Relaxed structures from a DFT study of the gas-phase ligand exchange Pt(CH2CHCH2)2 + Al(CH3)3 → Pt(CH2CHCH2)(CH3) + Al(CH2CHCH2)(CH3)2

They can include metastable forms and fragments. Learned potentials proposed many of the starting structures.

A free molecule (4 C, 8 H and 1 Pt atoms, singlet), relaxed in ωB97X-D3(BJ):
13
pbc="F F F"
Pt -0.38 -0.24 0.385
C 1.775 -0.201 0.935
H 2.117 -1.101 0.414
H 2.071 -0.111 1.985
C 1.39 0.938 0.232
H 1.34 1.913 0.727
C 0.7 0.71 -1.029
H 0.21 1.565 -1.506
H 1.113 -0.018 -1.739
C -2.297 -0.772 -0.073
H -2.66 -1.336 0.815
H -2.402 -1.434 -0.947
H -2.978 0.087 -0.197

The reactants' complex (1 Al, 9 C, 19 H and 1 Pt atoms, singlet), relaxed in ωB97X-D3(BJ):
30
pbc="F F F"
Pt 0.141 -0.079 -1.255
C 0.521 1.869 -2.137
H 0.395 1.668 -3.208
H 1.407 2.446 -1.866
C -0.607 1.917 -1.284
H -0.513 2.436 -0.325
C -1.697 1.009 -1.454
H -2.03 0.748 -2.465
H -2.472 0.993 -0.687
C 1.921 -1.205 -1.783
H 2.914 -0.862 -1.481
H 1.782 -1.371 -2.858
C 1.137 -1.919 -0.845
H 1.502 -2.002 0.183
C -0.245 -2.182 -1.092
H -0.837 -2.608 -0.281
H -0.573 -2.45 -2.103
Al -0.218 0.062 1.409
C -0.443 -1.736 2.196
H 0.319 -2.499 1.965
H -0.411 -1.593 3.293
H -1.433 -2.172 1.977
C 1.582 0.88 1.501
H 1.668 1.832 0.952
H 2.392 0.223 1.143
H 1.8 1.104 2.563
C -1.76 1.208 1.87
H -2.728 0.724 1.654
H -1.724 1.334 2.969
H -1.79 2.225 1.446

The products' complex (1 Al, 9 C, 19 H and 1 Pt atoms, singlet), relaxed in ωB97X-D3(BJ):
30
pbc="F F F"
Pt 1.143 0.278 -0.084
C 0.886 2.341 0.671
H 0.683 3.006 -0.173
H 1.798 2.542 1.241
C -0.174 1.693 1.3
H 0.024 1.26 2.289
C -1.54 1.559 0.792
H -1.81 2.334 0.062
H -2.284 1.48 1.597
C 2.478 -0.608 1.469
H 2.278 -0.536 2.542
H 3.429 -0.179 1.131
C 1.843 -1.61 0.719
H 1.076 -2.221 1.201
C 1.904 -1.574 -0.718
H 1.278 -2.276 -1.276
H 2.861 -1.34 -1.204
Al -1.373 -0.243 -0.132
C -1.471 -1.72 1.178
H -1.131 -2.69 0.775
H -0.926 -1.532 2.119
H -2.535 -1.856 1.449
C 0.47 0.981 -1.92
H -0.374 1.688 -1.887
H 0.226 0.202 -2.654
H 1.345 1.539 -2.302
C -2.364 -0.564 -1.795
H -1.895 -1.362 -2.396
H -3.384 -0.913 -1.552
H -2.463 0.321 -2.444
